Relaxed surfaces of TiW2O6 (P42/mnm)

Miller indices refer to the conventional cell with roughly a = 4.8 Å, c = 8.6 Å. A slab's termination, or an adsorbate's site, needn't be the most stable one. Unless it was free, the lattice is the bulk crystal's, which may come from another functional.

A (111) slab (48 O, 8 Ti and 16 W atoms), relaxed in r2SCAN with the first 27 atoms held:
72
Lattice="6.7951 0 0 3.3975 9.1275 0 0 0 27.9382" pbc="T T F"
O 3.398 0.581 11.682
Ti 3.398 6.598 11.932
O 6.795 3.488 12.181
W 6.795 7.768 12.401
O 4.787 7.936 12.468
O 8.803 7.936 12.468
O 3.398 3.258 12.755
W 6.795 0.232 13.039
O 6.795 6.033 13.34
O 1.517 1.402 13.508
Ti 3.398 1.402 13.508
O 5.278 1.402 13.508
O 3.398 5.898 13.677
W 6.795 2.572 13.978
O 6.795 8.674 14.261
O 5.405 3.995 14.548
O 8.185 3.995 14.548
W 3.398 4.164 14.616
O 3.398 8.444 14.835
Ti 6.795 5.334 15.085
O 3.398 2.223 15.335
W 3.398 6.504 15.554
O 5.405 6.672 15.622
O 8.185 6.672 15.622
O 6.795 1.993 15.909
W 6.795 8.095 16.192
O 3.398 4.769 16.493
O 3.398 8.506 7.397
O 5.265 6.698 8.028
O 8.325 6.698 8.028
W 3.398 6.719 8.355
O 6.795 1.812 8.626
Ti 6.795 7.587 8.704
W 6.795 0.004 9.152
O 2.085 0.063 9.188
O 4.71 0.063 9.188
O 3.398 4.812 9.182
O 6.795 4.516 9.771
W 3.398 1.363 10.012
O 3.398 7.343 10.146
Ti 6.795 2.766 10.188
O 1.923 2.607 10.311
O 4.872 2.607 10.311
O 6.795 7.144 10.457
W 3.398 3.874 10.757
O 6.795 0.81 11.123
O 2.02 5.278 11.439
O 4.775 5.278 11.439
W 6.795 5.396 11.484
Ti 6.795 0.203 16.498
O 1.884 0.161 16.628
O 4.912 0.161 16.628
O 6.795 4.699 16.859
W 3.398 1.273 17.233
O 3.398 7.408 17.344
O 2.04 2.759 17.804
O 4.755 2.759 17.804
W 6.795 2.989 17.844
O 6.795 7.268 18.068
Ti 3.398 4.129 18.166
O 6.795 1.026 18.396
W 6.795 5.219 18.783
O 2.052 5.462 18.828
O 4.743 5.462 18.828
O 3.398 0.591 18.96
W 3.398 6.961 19.261
O 6.795 3.521 19.728
W 6.795 0.011 19.935
Ti 6.795 7.94 19.883
O 6.795 6.251 20.458
O 4.898 8.073 20.486
O 8.692 8.073 20.486

A (210) slab (72 O, 12 Ti and 24 W atoms), relaxed in r2SCAN with the first 48 atoms held:
108
Lattice="8.4716 0 0 0 10.744 0 0 0 28.4775" pbc="T T F"
O 0 1.554 11.668
O 2.794 1.514 11.789
O 5.678 1.514 11.789
Ti 0 8.595 12.033
W 2.975 8.595 12.033
W 5.496 8.595 12.033
O 2.794 4.933 12.277
O 5.678 4.933 12.277
O 0 4.892 12.397
O 1.442 9.914 12.472
O 7.03 9.914 12.472
O 4.236 10.035 12.512
W 1.261 1.074 13.107
Ti 4.236 1.074 13.107
W 7.211 1.074 13.107
O 4.236 2.858 13.702
O 1.442 2.979 13.742
O 7.03 2.979 13.742
O 0 8.001 13.816
O 2.794 7.96 13.937
O 5.678 7.96 13.937
Ti 0 4.298 14.181
W 2.975 4.298 14.181
W 5.496 4.298 14.181
O 2.794 0.635 14.425
O 5.678 0.635 14.425
O 0 0.595 14.546
O 1.442 5.616 14.621
O 7.03 5.616 14.621
O 4.236 5.737 14.661
W 1.261 7.521 15.256
Ti 4.236 7.521 15.256
W 7.211 7.521 15.256
O 4.236 9.305 15.85
O 1.442 9.426 15.891
O 7.03 9.426 15.891
O 0 3.703 15.965
O 2.794 3.663 16.086
O 5.678 3.663 16.086
Ti 0 0 16.33
W 2.975 0 16.33
W 5.496 0 16.33
O 2.794 7.081 16.574
O 5.678 7.081 16.574
O 0 7.041 16.695
O 1.442 1.318 16.77
O 7.03 1.318 16.77
O 4.236 1.439 16.81
O 2.723 9.74 7.611
O 5.749 9.74 7.611
O 0 9.257 7.656
Ti 4.236 9.677 8.65
W 1.318 9.909 8.887
W 7.154 9.909 8.887
O 4.236 0.73 9.184
O 1.418 1.013 9.228
O 7.053 1.013 9.228
O 0 5.705 9.486
O 2.764 5.86 9.751
O 5.708 5.86 9.751
W 3.012 2.102 10.011
W 5.46 2.102 10.011
Ti 0 2.415 10.049
O 2.756 9.232 10.095
O 5.716 9.232 10.095
O 1.541 3.483 10.224
O 6.931 3.483 10.224
O 4.236 3.589 10.208
O 0 9.244 10.192
Ti 4.236 5.483 10.724
W 1.271 5.443 10.948
W 7.2 5.443 10.948
O 4.236 7.17 11.578
O 1.416 7.281 11.591
O 7.056 7.281 11.591
Ti 4.236 3.267 17.177
W 1.223 3.182 17.407
W 7.249 3.182 17.407
O 1.472 5.084 18.179
O 6.999 5.084 18.179
O 0 10.172 18.227
O 4.236 4.895 18.258
W 2.999 6.435 18.329
W 5.472 6.435 18.329
O 2.803 10.072 18.257
O 5.669 10.072 18.257
Ti 0 6.338 18.372
O 2.802 2.767 18.71
O 5.67 2.767 18.71
O 0 2.718 18.934
O 1.431 7.624 19.002
O 7.041 7.624 19.002
O 4.236 7.787 19.004
W 1.32 9.503 19.564
W 7.152 9.503 19.564
Ti 4.236 9.532 19.778
O 1.51 0.758 20.245
O 6.961 0.758 20.245
O 4.236 0.648 20.399
W 2.917 2.096 20.405
W 5.555 2.096 20.405
Ti 0 2.132 20.665
O 2.758 9.114 20.748
O 5.714 9.114 20.748
O 0 9.601 20.961
O 1.513 3.051 21.253
O 6.959 3.051 21.253
O 4.236 2.86 21.595
